Relaxed structures: I4/mmm In(101) on P4/mmm TiAl(101)

3 cells of In(101) on 2 of TiAl(101), with [10-1] along [010]; the film is strained by −0.5% and −2.6% in the plane and +2.8% along its normal. The learned potential PET-MAD placed the film on the substrate, for up to three pairs of terminations. DFT then relaxed up to 6 Å on each side of the interface, with the rest of the substrate held and the rest of the film rigid, and the same atoms of each slab alone.

The interface (Al10In15Ti10), relaxed in r2SCAN+rVV10:
35
Lattice="-5.6124 0 0 -2.8062 -4.9365 0 0 0 36" pbc="T T F"
Al -7.017 -3.885 6.573
Al -4.211 -3.885 6.573
Ti -5.614 -1.431 6.694
Ti -2.808 -1.431 6.694
Ti -5.614 -4.78 8.974
Ti -2.807 -4.78 8.974
Al -4.208 -2.311 8.95
Al -1.402 -2.311 8.95
Ti -5.612 -3.19 11.263
Ti -2.806 -3.19 11.263
Al -4.209 -0.722 11.263
Al -1.403 -0.722 11.263
Al -7.015 -4.104 13.57
Al -4.21 -4.093 13.587
Ti -5.612 -1.627 13.563
Ti -2.806 -1.627 13.565
Al -7.016 -2.54 15.736
Al -4.212 -2.487 15.843
Ti -5.627 -0.042 15.908
Ti -2.798 -0.048 15.906
In -4.207 -3.848 18.364
In -1.403 -2.037 18.41
In -4.208 -0.565 18.41
In -4.24 -3.942 21.344
In -1.439 -2.311 21.382
In -4.237 -0.666 21.363
In -2.413 -3.826 24.113
In -5.22 -2.18 24.113
In -2.413 -0.535 24.113
In -6.17 -3.835 26.812
In -3.363 -2.189 26.812
In -0.557 -0.544 26.812
In -4.295 -3.819 29.556
In -1.489 -2.174 29.556
In -4.295 -0.528 29.556

The strained slab of I4/mmm In(101) alone (In15), relaxed in r2SCAN+rVV10:
15
Lattice="-5.6124 0 0 -2.8062 -4.9365 0 0 0 24" pbc="T T F"
In -6.112 -3.766 6.373
In -3.306 -2.12 6.373
In -0.499 -0.474 6.375
In -4.228 -3.736 9.19
In -1.422 -2.09 9.19
In -4.228 -0.445 9.191
In -2.345 -3.736 11.998
In -5.151 -2.091 11.998
In -2.345 -0.445 11.998
In -6.101 -3.745 14.697
In -3.295 -2.1 14.697
In -0.488 -0.454 14.697
In -4.227 -3.73 17.441
In -1.42 -2.084 17.441
In -4.227 -0.439 17.441
